Relaxed structures from a DFT study of interstitial H near the interface of GeO2 on Ge(001)

They can include metastable forms and reference structures, such as a clean host or a free molecule. Learned potentials proposed many of the starting structures, and made any amorphous part.

A periodic cell (Ge124H7O63, net moment 1 μB), relaxed in r2SCAN:
194
Lattice="11.3532 0 0 0 11.3532 0 0.4811 -0.3806 28.5721" pbc="T T T"
O 5.008 4.799 0.12
H 4.274 9.35 0.066
O 5.698 0.642 0.574
O 3.105 2.88 0.83
O 8.531 8.293 0.798
H 11.091 5.472 1.008
Ge 7.124 1.423 1.321
Ge 1.975 7.501 1.341
Ge 9.7 9.556 1.309
Ge 1.929 1.699 1.469
Ge 4.232 4.067 1.532
Ge 3.819 9.231 1.501
Ge 10.137 4.415 1.559
Ge 7.419 7.173 1.68
Ge 0.147 8.492 2.669
Ge 3.03 11.244 2.726
Ge 8.552 11.264 2.653
Ge 0.151 2.815 2.773
Ge 2.918 5.696 2.761
Ge 5.87 2.848 2.857
Ge 5.704 8.427 2.861
Ge 8.719 5.671 3.048
Ge 10.04 1.329 4.091
Ge 4.466 1.315 4.182
Ge 1.534 4.261 4.204
Ge 7.162 9.926 4.181
Ge 1.496 9.955 4.159
Ge 7.237 4.235 4.321
Ge 4.38 6.973 4.279
Ge 10.197 7.127 4.275
Ge 3.011 2.798 5.542
Ge 0.099 -0.017 5.594
Ge 8.698 2.767 5.602
Ge 2.951 8.498 5.572
Ge 8.667 8.537 5.575
Ge 5.846 -0.026 5.671
Ge 5.806 5.623 5.714
Ge 0.196 5.667 5.684
Ge 1.567 1.407 6.97
Ge 10.103 4.218 7.024
Ge 7.273 7.1 7.009
Ge 4.396 9.89 7.015
Ge 10.068 9.922 7.044
Ge 7.288 1.385 7.056
Ge 4.397 4.177 7.064
Ge 1.613 7.084 7.066
Ge 2.988 -0.011 8.392
Ge 0.194 2.821 8.428
Ge 8.683 5.665 8.407
Ge 0.165 8.496 8.438
Ge 5.853 8.501 8.431
Ge 8.692 -0.014 8.485
Ge 5.862 2.798 8.455
Ge 3.022 5.651 8.469
Ge 4.418 1.379 9.833
Ge 7.286 4.254 9.833
Ge 10.104 7.065 9.843
Ge 1.605 9.921 9.829
Ge 10.146 1.408 9.863
Ge 1.599 4.229 9.873
Ge 4.473 7.067 9.86
Ge 7.259 9.916 9.876
Ge 8.737 2.87 11.235
Ge 3.061 8.527 11.234
Ge 0.218 -0.022 11.259
Ge 5.819 -0.017 11.268
Ge 3.053 2.816 11.27
Ge 5.883 5.643 11.274
Ge 11.52 5.649 11.261
Ge 8.708 8.499 11.264
Ge 7.263 1.469 12.579
Ge 1.632 7.09 12.589
Ge 1.655 1.372 12.679
Ge 4.475 4.228 12.708
Ge 10.136 4.24 12.729
Ge 7.299 7.067 12.67
Ge 4.435 9.928 12.736
Ge 10.15 9.926 12.668
Ge 8.677 0.071 13.947
Ge 3.021 5.689 14.027
Ge 0.283 8.499 14.041
Ge 0.254 2.775 14.078
Ge 5.931 2.82 14.128
Ge 8.712 5.694 14.121
Ge 5.894 8.489 14.082
Ge 3.04 0.004 14.198
Ge 10.134 1.356 15.441
Ge 7.365 9.953 15.376
Ge 1.674 4.227 15.454
Ge 4.388 7.121 15.472
Ge 10.235 7.079 15.456
Ge 4.581 1.351 15.593
Ge 7.333 4.266 15.579
Ge 1.621 9.881 15.614
Ge 9.245 8.994 16.586
Ge 10.984 10.824 16.739
Ge 3.393 3.115 16.833
Ge 9.061 3.052 16.844
Ge 11.428 5.442 16.816
Ge 5.663 5.559 16.836
Ge 5.998 -0.156 16.933
Ge 2.976 8.398 17.018
O 10.204 4.283 17.389
O 4.494 4.369 17.482
H 6.868 0.697 17.863
H 0.727 5.986 18.071
O 6.35 6.52 18.165
O 8.536 8.621 18.174
O 2.68 2.395 18.288
Ge 4.583 9.726 18.329
O 11.026 0.14 18.399
O 8.579 2.342 18.402
O 3.783 11.038 19.221
O 6.654 3.976 19.528
O 2.167 6.872 19.64
O 5.431 8.811 19.607
O 1.047 9.381 19.56
Ge 6.258 7.279 19.741
O 10.598 7.229 19.761
Ge 9.188 8.288 19.756
Ge 2.55 2.931 19.936
Ge 8.199 3.179 19.88
Ge 11.184 10.616 19.895
O 0.922 3.533 20.095
H 2.438 6.085 20.138
O 3.655 4.273 20.241
Ge 0.841 7.8 20.285
O 9.492 4.245 20.403
O 7.822 7.524 20.516
O 9.716 9.816 20.453
Ge 5.358 4.451 20.637
Ge 3.912 0.216 20.868
O 5.472 6.176 20.876
O 2.905 1.632 21.04
O 0.401 0.409 21.05
O 7.949 2.009 21.149
Ge 10.999 3.905 21.233
O 5.562 0.66 21.262
O 3.422 10.246 21.89
O 11.553 5.357 22
O 0.9 8 22.019
Ge 6.452 1.938 22.052
O 5.681 3.518 22.084
O 10.745 2.659 22.419
Ge 11.282 1.008 22.615
O 5.533 8.365 22.639
Ge 11.613 6.742 23.05
O 10.014 0.001 23.218
Ge 4.313 9.527 23.2
O 3.312 2.891 23.647
O 10.052 7.338 23.571
O 1.258 0.964 23.75
O 6.856 1.583 23.698
O 7.421 6.264 23.879
Ge 5.904 7.155 23.877
H 3.772 3.657 24.012
O 4.428 6.176 24.076
O 4.956 10.861 24.128
O 3.105 8.717 24.172
O 1.444 6.409 24.296
Ge 6.488 0.152 24.621
Ge 2.02 2.266 24.63
O 7.849 10.405 24.585
Ge 8.971 6.589 24.73
Ge 3.023 7.066 24.727
Ge 9.473 -0.284 24.862
O 0.866 3.552 24.883
O 9.917 5.179 25.163
O 5.885 8.267 25.245
O 10.387 9.736 25.525
H 9.488 0.954 25.737
Ge 11.18 4.32 26.038
O 2.704 1.589 26.089
O 8.575 7.594 26.11
O 6.349 0.727 26.271
O 3.033 6.909 26.467
O 1.583 10.25 26.478
Ge 6.945 8.049 26.604
O 10.361 3.013 26.878
Ge 11.416 9.495 26.899
O 11.685 7.78 27.04
Ge 2.566 0.186 27.103
O 0.827 5.148 27.22
O 6.245 6.66 27.387
O 4.12 10.802 27.436
Ge 5.855 -0.347 27.548
Ge 1.636 6.696 27.533
O 6.835 9.527 27.523
O 8.111 4.458 27.657
Ge 9.293 3.281 28.255
O 10.674 10.026 28.398
O 8.496 1.728 28.521
Ge 6.903 5.452 28.483
O 1.723 0.651 28.562

A periodic cell (Ge124H7O63, charge +1), relaxed in r2SCAN:
194
Lattice="11.3532 0 0 0 11.3532 0 0.4811 -0.3806 28.5721" pbc="T T T"
O 4.993 4.813 0.117
H 4.279 9.344 0.069
O 5.697 0.635 0.584
O 3.102 2.874 0.833
O 8.523 8.284 0.799
H 11.09 5.47 1.014
Ge 7.126 1.418 1.32
Ge 1.971 7.495 1.333
Ge 9.695 9.547 1.302
Ge 1.927 1.691 1.468
Ge 4.228 4.066 1.525
Ge 3.814 9.224 1.501
Ge 10.133 4.408 1.552
Ge 7.41 7.163 1.676
Ge 8.548 11.254 2.65
Ge 0.142 8.482 2.665
Ge 3.027 11.237 2.727
Ge 0.143 2.806 2.769
Ge 2.908 5.69 2.757
Ge 5.866 2.844 2.852
Ge 5.696 8.415 2.863
Ge 8.712 5.66 3.043
Ge 10.032 1.32 4.089
Ge 4.463 1.308 4.178
Ge 1.525 4.251 4.199
Ge 1.489 9.944 4.158
Ge 7.155 9.916 4.177
Ge 7.23 4.227 4.32
Ge 4.368 6.962 4.279
Ge 10.189 7.116 4.27
Ge 3.002 2.787 5.538
Ge 11.442 -0.027 5.591
Ge 8.687 2.755 5.602
Ge 2.94 8.488 5.575
Ge 8.658 8.524 5.571
Ge 5.838 -0.036 5.668
Ge 5.795 5.612 5.713
Ge 0.185 5.654 5.68
Ge 1.558 1.395 6.965
Ge 10.094 4.206 7.023
Ge 7.263 7.088 7.006
Ge 4.387 9.88 7.013
Ge 10.057 9.909 7.04
Ge 7.278 1.373 7.058
Ge 4.387 4.162 7.062
Ge 1.599 7.065 7.068
Ge 2.975 -0.024 8.389
Ge 0.184 2.806 8.427
Ge 8.668 5.651 8.404
Ge 0.148 8.482 8.437
Ge 5.842 8.489 8.428
Ge 8.683 -0.028 8.485
Ge 5.85 2.784 8.456
Ge 3.013 5.634 8.47
Ge 4.403 1.364 9.832
Ge 7.274 4.239 9.833
Ge 10.084 7.047 9.844
Ge 1.593 9.903 9.822
Ge 10.137 1.394 9.863
Ge 1.588 4.208 9.876
Ge 4.463 7.053 9.856
Ge 7.248 9.9 9.875
Ge 8.727 2.856 11.234
Ge 3.045 8.509 11.227
Ge 0.207 -0.043 11.258
Ge 5.811 -0.026 11.264
Ge 3.042 2.793 11.279
Ge 5.866 5.628 11.272
Ge 11.502 5.631 11.259
Ge 8.689 8.486 11.272
Ge 7.251 1.456 12.579
Ge 1.615 7.075 12.581
Ge 1.636 1.343 12.689
Ge 4.46 4.214 12.709
Ge 10.125 4.222 12.732
Ge 7.287 7.038 12.678
Ge 4.419 9.91 12.725
Ge 10.137 9.91 12.669
Ge 8.671 0.064 13.945
Ge 2.983 5.662 14.019
Ge 0.259 8.467 14.041
Ge 0.24 2.754 14.082
Ge 5.923 2.814 14.126
Ge 8.702 5.673 14.132
Ge 5.889 8.495 14.075
Ge 3.053 -0.018 14.208
Ge 10.117 1.348 15.446
Ge 7.368 9.933 15.376
Ge 1.658 4.198 15.461
Ge 4.389 7.065 15.455
Ge 10.223 7.055 15.473
Ge 4.573 1.351 15.597
Ge 7.328 4.244 15.588
Ge 1.56 9.87 15.625
Ge 9.234 8.972 16.603
Ge 3.385 3.108 16.846
Ge 11.419 5.413 16.827
Ge 10.94 10.826 16.768
Ge 6.035 -0.121 16.91
Ge 9.047 3.035 16.864
Ge 5.674 5.54 16.858
Ge 3.14 8.541 16.934
O 10.182 4.275 17.401
O 4.479 4.372 17.485
H 6.892 0.723 17.859
H 0.724 5.951 18.08
O 6.296 6.588 18.148
O 8.526 8.637 18.196
O 2.69 2.384 18.3
O 10.963 0.161 18.413
O 8.546 2.346 18.421
Ge 4.677 9.781 18.398
O 3.838 11.078 19.245
O 6.658 4.028 19.538
O 2.209 7.002 19.471
O 1.045 9.444 19.536
O 10.639 7.256 19.712
O 5.492 8.843 19.655
Ge 6.283 7.282 19.759
Ge 9.209 8.285 19.765
Ge 2.547 2.945 19.943
Ge 8.194 3.209 19.896
H 2.535 6.203 19.916
Ge 11.163 10.648 19.914
O 0.915 3.534 20.07
O 3.652 4.295 20.223
Ge 0.877 7.847 20.235
O 9.502 4.267 20.385
O 7.86 7.48 20.515
O 9.722 9.807 20.483
Ge 5.349 4.472 20.649
Ge 3.926 0.25 20.907
O 5.451 6.202 20.872
O 0.385 0.448 21.052
O 2.9 1.652 21.054
O 7.949 2.055 21.176
Ge 11.005 3.923 21.222
O 5.574 0.703 21.278
O 3.441 10.256 21.892
O 11.576 5.385 21.951
O 0.975 7.989 21.967
Ge 6.457 1.976 22.086
O 5.673 3.552 22.099
O 10.751 2.695 22.422
Ge 11.284 1.042 22.629
O 5.557 8.386 22.637
Ge 11.659 6.754 23.018
O 10.013 0.04 23.227
Ge 4.335 9.539 23.209
O 10.103 7.358 23.547
O 1.275 0.981 23.74
O 6.856 1.621 23.73
O 3.337 2.893 23.663
O 7.463 6.3 23.854
Ge 5.939 7.177 23.877
H 3.808 3.646 24.04
O 4.467 6.191 24.075
O 4.968 10.888 24.12
O 3.128 8.726 24.176
O 1.484 6.409 24.262
Ge 6.495 0.174 24.636
Ge 2.037 2.272 24.64
O 7.857 10.43 24.586
Ge 9.012 6.617 24.71
Ge 3.054 7.07 24.722
Ge 9.48 -0.262 24.872
O 0.879 3.555 24.882
O 9.943 5.198 25.144
O 5.915 8.29 25.242
O 10.398 9.75 25.514
H 9.498 0.968 25.757
Ge 11.187 4.325 26.032
O 2.711 1.584 26.097
O 8.606 7.613 26.096
O 6.352 0.732 26.289
O 3.045 6.901 26.46
O 1.592 10.242 26.477
Ge 6.975 8.057 26.6
O 10.357 3.02 26.865
Ge 11.421 9.492 26.89
O 11.691 7.775 27.017
Ge 2.574 0.177 27.105
O 0.832 5.146 27.22
O 6.269 6.661 27.364
O 4.126 10.789 27.438
Ge 1.641 6.696 27.519
O 6.853 9.527 27.532
Ge 5.86 -0.354 27.555
O 8.103 4.446 27.654
Ge 9.292 3.275 28.245
O 10.674 10.011 28.392
O 8.502 1.72 28.522
Ge 6.899 5.45 28.471
O 1.726 0.637 28.564

A periodic cell (Ge124H7O63, charge +1), relaxed in HSE06:
194
Lattice="11.3532 0 0 0 11.3532 0 0.4811 -0.3806 28.5721" pbc="T T T"
O 5.023 4.841 0.141
H 4.345 9.3 0.08
O 5.819 0.557 0.579
O 8.588 8.243 0.818
O 3.169 2.834 0.859
H 11.172 5.437 1.05
Ge 7.218 1.365 1.326
Ge 2.04 7.436 1.304
Ge 9.774 9.48 1.327
Ge 1.977 1.659 1.457
Ge 4.29 4.033 1.531
Ge 10.198 4.368 1.543
Ge 3.868 9.174 1.51
Ge 7.462 7.119 1.665
Ge 0.199 8.397 2.669
Ge 3.052 11.183 2.723
Ge 8.612 11.193 2.663
Ge 0.185 2.752 2.769
Ge 5.919 2.783 2.842
Ge 2.951 5.638 2.762
Ge 5.743 8.355 2.871
Ge 8.746 5.597 3.034
Ge 10.077 1.264 4.099
Ge 4.492 1.257 4.17
Ge 1.557 4.201 4.203
Ge 1.525 9.88 4.16
Ge 7.193 9.863 4.181
Ge 7.264 4.167 4.323
Ge 4.401 6.911 4.288
Ge 10.221 7.047 4.276
Ge 3.026 2.729 5.54
Ge 8.715 2.69 5.607
Ge 2.964 8.425 5.586
Ge 8.681 8.46 5.575
Ge 0.114 11.257 5.6
Ge 5.817 5.544 5.718
Ge 0.206 5.586 5.693
Ge 5.858 11.257 5.668
Ge 1.573 1.338 6.971
Ge 10.106 4.14 7.036
Ge 7.274 7.028 7.013
Ge 4.404 9.823 7.022
Ge 7.291 1.312 7.064
Ge 4.398 4.104 7.073
Ge 1.61 7.009 7.08
Ge 10.068 9.848 7.052
Ge 2.978 -0.088 8.395
Ge 0.186 2.737 8.443
Ge 8.672 5.585 8.41
Ge 5.842 8.418 8.443
Ge 8.679 -0.099 8.5
Ge 5.852 2.715 8.465
Ge 3.013 5.567 8.486
Ge 0.145 8.413 8.451
Ge 4.394 1.301 9.843
Ge 7.265 4.183 9.839
Ge 1.589 9.84 9.829
Ge 10.129 1.326 9.881
Ge 1.579 4.149 9.898
Ge 4.45 6.992 9.883
Ge 10.072 6.982 9.861
Ge 7.238 9.829 9.897
Ge 8.706 2.795 11.241
Ge 0.198 -0.12 11.27
Ge 5.77 -0.116 11.277
Ge 3.023 2.725 11.296
Ge 5.851 5.555 11.293
Ge 11.491 5.578 11.284
Ge 3.015 8.444 11.255
Ge 8.659 8.391 11.3
Ge 7.199 1.398 12.556
Ge 1.583 7.025 12.641
Ge 1.631 1.262 12.704
Ge 4.424 4.16 12.731
Ge 10.102 4.166 12.739
Ge 7.233 6.969 12.732
Ge 10.126 9.817 12.671
Ge 4.378 9.835 12.764
Ge 8.613 -0.039 13.868
Ge 5.852 2.715 14.127
Ge 11.588 2.701 14.064
Ge 2.958 5.607 14.074
Ge 5.772 8.37 14.144
Ge 11.57 8.41 14.134
Ge 8.679 5.598 14.165
Ge 2.995 -0.101 14.261
Ge 10.055 1.273 15.326
Ge 7.299 9.873 15.306
Ge 1.631 4.124 15.49
Ge 4.521 1.274 15.637
Ge 7.24 4.16 15.559
Ge 4.258 7.021 15.606
Ge 10.183 6.964 15.561
Ge 1.58 9.79 15.731
Ge 9.127 8.92 16.568
Ge 10.847 10.743 16.64
Ge 8.961 2.9 16.762
Ge 6.021 -0.208 16.896
Ge 3.334 3.029 16.904
Ge 11.366 5.279 16.886
Ge 5.622 5.451 16.858
O 10.101 4.112 17.294
Ge 2.961 8.408 17.278
O 4.484 4.25 17.508
H 6.904 0.648 17.804
O 6.432 6.391 18.132
H 0.598 5.655 18.229
O 8.433 8.895 18.207
O 10.555 0.158 18.441
H 9.85 0.876 18.447
O 8.716 2.063 18.364
O 2.538 2.413 18.36
Ge 4.721 9.713 18.379
O 2.09 7.497 18.603
O 10.669 7.507 19.338
O 3.953 11.027 19.269
O 6.805 3.785 19.488
O 0.953 9.802 19.548
O 5.524 8.687 19.587
Ge 6.356 7.164 19.698
Ge 9.176 8.362 19.686
Ge 8.316 2.961 19.838
Ge 0.932 8.056 19.789
Ge 2.631 2.887 20.035
Ge 10.969 10.774 20.061
O 9.655 3.988 20.207
O 3.91 4.038 20.254
O 1.142 3.69 20.409
O 7.95 7.395 20.413
Ge 5.565 4.321 20.643
O 9.641 9.797 20.605
O 5.642 6.046 20.837
Ge 3.994 0.186 20.922
O 11.434 0.747 21.018
O 2.856 1.493 21.049
O 8.09 1.819 21.128
O 5.617 0.701 21.292
Ge 11.02 3.927 21.292
O 1.191 7.776 21.487
O 11.011 5.509 21.946
O 3.548 10.184 21.902
Ge 6.624 1.864 22.096
O 5.992 3.493 22.116
O 10.749 2.823 22.604
O 5.697 8.346 22.581
Ge 11.263 1.169 22.724
Ge 0.453 6.799 22.763
Ge 4.466 9.456 23.189
O 10.093 0.069 23.323
O 3.453 2.893 23.636
O 10.448 7.547 23.603
O 1.348 1.043 23.685
O 7.013 1.501 23.73
O 7.73 6.395 23.717
O 1.751 6.287 23.805
Ge 6.142 7.139 23.795
H 3.975 3.599 24.028
O 4.697 6.117 23.989
O 3.283 8.61 24.144
O 5.089 10.805 24.099
Ge 2.165 2.275 24.624
Ge 9.259 6.711 24.613
Ge 3.211 6.918 24.558
O 7.965 10.363 24.633
Ge 6.595 0.087 24.654
O 1.04 3.56 24.939
Ge 9.549 -0.276 24.958
O 10.095 5.248 25.079
O 6.072 8.22 25.174
O 10.502 9.779 25.589
H 9.51 0.959 25.833
O 2.864 1.527 26.03
Ge 11.253 4.314 26.003
O 8.752 7.612 26.031
O 6.425 0.658 26.291
O 3.074 6.646 26.273
Ge 7.117 8.005 26.54
O 1.704 10.245 26.47
O 10.379 3.02 26.797
O 0.519 7.759 26.925
Ge 11.564 9.464 26.91
Ge 2.687 0.171 27.093
O 0.829 5.13 27.242
O 6.416 6.605 27.29
Ge 1.753 6.622 27.447
O 6.917 9.451 27.493
O 4.216 10.769 27.469
Ge 5.951 10.929 27.564
O 8.129 4.351 27.682
Ge 9.369 3.23 28.226
O 10.851 9.915 28.442
O 1.81 0.67 28.514
Ge 6.96 5.414 28.451
O 8.628 1.663 28.554

A periodic cell (Ge124H7O63, net moment 1 μB), relaxed in HSE06:
194
Lattice="11.3532 0 0 0 11.3532 0 0.4811 -0.3806 28.5721" pbc="T T T"
H 4.256 9.368 0.083
O 5.002 4.82 0.157
O 5.717 0.626 0.571
O 8.534 8.302 0.832
O 3.101 2.886 0.866
H 11.105 5.478 1.027
Ge 7.12 1.411 1.338
Ge 9.704 9.556 1.335
Ge 1.972 7.495 1.352
Ge 1.925 1.703 1.481
Ge 3.809 9.232 1.52
Ge 4.227 4.07 1.553
Ge 10.142 4.423 1.57
Ge 7.42 7.177 1.69
Ge 0.144 8.485 2.684
Ge 3.018 11.245 2.741
Ge 8.55 11.262 2.672
Ge 0.146 2.814 2.783
Ge 2.912 5.698 2.776
Ge 5.863 2.84 2.867
Ge 5.701 8.425 2.871
Ge 8.714 5.67 3.058
Ge 10.036 1.329 4.101
Ge 4.457 1.312 4.193
Ge 1.527 4.26 4.214
Ge 7.155 9.924 4.191
Ge 1.488 9.952 4.169
Ge 7.232 4.231 4.326
Ge 4.374 6.974 4.288
Ge 10.192 7.124 4.287
Ge 3.005 2.798 5.548
Ge 11.445 -0.019 5.602
Ge 8.694 2.766 5.606
Ge 2.946 8.499 5.577
Ge 8.661 8.535 5.582
Ge 5.839 -0.027 5.679
Ge 5.801 5.62 5.717
Ge 0.191 5.664 5.692
Ge 1.561 1.407 6.971
Ge 10.097 4.216 7.028
Ge 7.268 7.097 7.01
Ge 4.389 9.889 7.019
Ge 10.06 9.921 7.049
Ge 7.283 1.386 7.059
Ge 4.39 4.176 7.066
Ge 1.608 7.085 7.068
Ge 2.981 -0.011 8.392
Ge 0.188 2.819 8.428
Ge 8.678 5.665 8.407
Ge 0.159 8.496 8.438
Ge 5.848 8.499 8.429
Ge 8.685 -0.014 8.486
Ge 5.856 2.798 8.455
Ge 3.017 5.651 8.468
Ge 4.412 1.379 9.83
Ge 7.28 4.255 9.831
Ge 10.098 7.065 9.841
Ge 1.599 9.921 9.826
Ge 10.14 1.409 9.861
Ge 1.593 4.229 9.869
Ge 4.468 7.067 9.856
Ge 7.251 9.915 9.873
Ge 8.731 2.871 11.23
Ge 3.057 8.528 11.226
Ge 0.212 -0.022 11.254
Ge 5.811 -0.019 11.262
Ge 3.047 2.818 11.264
Ge 5.875 5.643 11.268
Ge 11.515 5.649 11.256
Ge 8.703 8.5 11.258
Ge 7.256 1.468 12.568
Ge 1.63 7.09 12.579
Ge 1.65 1.374 12.669
Ge 4.469 4.228 12.701
Ge 10.132 4.24 12.721
Ge 7.292 7.068 12.659
Ge 4.427 9.929 12.729
Ge 10.144 9.926 12.661
Ge 8.672 0.072 13.935
Ge 3.016 5.691 14.019
Ge 0.28 8.499 14.025
Ge 0.25 2.777 14.069
Ge 5.923 2.817 14.115
Ge 8.704 5.696 14.104
Ge 5.89 8.49 14.071
Ge 3.034 0.008 14.186
Ge 10.126 1.361 15.426
Ge 1.668 4.23 15.445
Ge 10.229 7.082 15.433
Ge 7.357 9.958 15.361
Ge 4.387 7.122 15.461
Ge 4.57 1.355 15.581
Ge 7.325 4.265 15.557
Ge 1.609 9.888 15.591
Ge 9.243 8.999 16.56
Ge 10.977 10.829 16.719
Ge 3.383 3.116 16.825
Ge 9.05 3.055 16.826
Ge 11.414 5.446 16.797
Ge 5.661 5.553 16.818
Ge 5.995 -0.145 16.919
Ge 2.983 8.422 16.994
O 10.192 4.286 17.351
O 4.495 4.363 17.447
H 6.874 0.712 17.836
H 0.709 5.997 18.052
O 6.367 6.491 18.146
O 8.557 8.617 18.149
O 2.671 2.411 18.282
Ge 4.591 9.737 18.316
O 11.03 0.125 18.381
O 8.564 2.345 18.378
O 3.804 11.027 19.236
O 6.666 3.967 19.534
O 2.146 6.873 19.615
O 5.439 8.786 19.555
O 1.038 9.386 19.567
Ge 6.268 7.265 19.708
Ge 9.187 8.295 19.734
O 10.595 7.245 19.752
Ge 2.562 2.926 19.934
Ge 8.203 3.163 19.865
Ge 11.181 10.623 19.883
O 0.948 3.539 20.13
H 2.435 6.098 20.113
O 3.68 4.251 20.228
Ge 0.835 7.804 20.273
O 9.508 4.206 20.382
O 9.713 9.822 20.421
O 7.823 7.53 20.483
Ge 5.372 4.447 20.631
O 5.483 6.171 20.842
Ge 3.928 0.212 20.875
O 0.392 0.407 21.043
O 2.919 1.623 21.024
O 7.948 2.002 21.136
Ge 10.999 3.89 21.236
O 5.565 0.675 21.271
O 3.455 10.248 21.906
O 11.5 5.343 22.021
O 0.896 7.975 22.003
Ge 6.464 1.944 22.052
O 5.702 3.523 22.075
O 10.743 2.641 22.41
Ge 11.306 1.004 22.613
O 5.537 8.347 22.649
Ge 11.617 6.732 23.046
O 10.075 -0.022 23.243
Ge 4.334 9.516 23.212
O 10.075 7.324 23.605
O 1.298 0.998 23.721
O 6.853 1.592 23.698
O 3.319 2.945 23.683
O 7.433 6.258 23.877
Ge 5.913 7.136 23.875
H 3.776 3.704 24.058
O 4.438 6.165 24.081
O 4.992 10.839 24.134
O 3.132 8.7 24.179
O 1.468 6.399 24.265
Ge 6.504 0.166 24.625
Ge 2.031 2.285 24.637
O 7.871 10.438 24.582
Ge 8.974 6.574 24.735
Ge 3.034 7.051 24.725
Ge 9.494 -0.275 24.872
O 0.852 3.536 24.911
O 9.901 5.167 25.195
O 5.895 8.238 25.24
O 10.37 9.751 25.585
H 9.512 0.979 25.724
O 2.706 1.594 26.087
Ge 11.169 4.311 26.056
O 8.561 7.577 26.106
O 6.354 0.719 26.276
O 3.025 6.879 26.459
O 1.573 10.285 26.486
Ge 6.941 8.036 26.603
O 10.354 3.016 26.904
Ge 11.429 9.509 26.928
Ge 2.572 0.203 27.109
O 11.722 7.803 27.065
O 0.806 5.161 27.225
O 6.253 6.658 27.401
O 4.123 10.821 27.44
Ge 5.856 -0.35 27.549
Ge 1.642 6.688 27.537
O 6.811 9.516 27.505
O 8.097 4.436 27.698
Ge 9.291 3.275 28.278
O 10.711 10.019 28.439
Ge 6.899 5.452 28.497
O 1.739 0.67 28.566
O 8.516 1.725 28.569
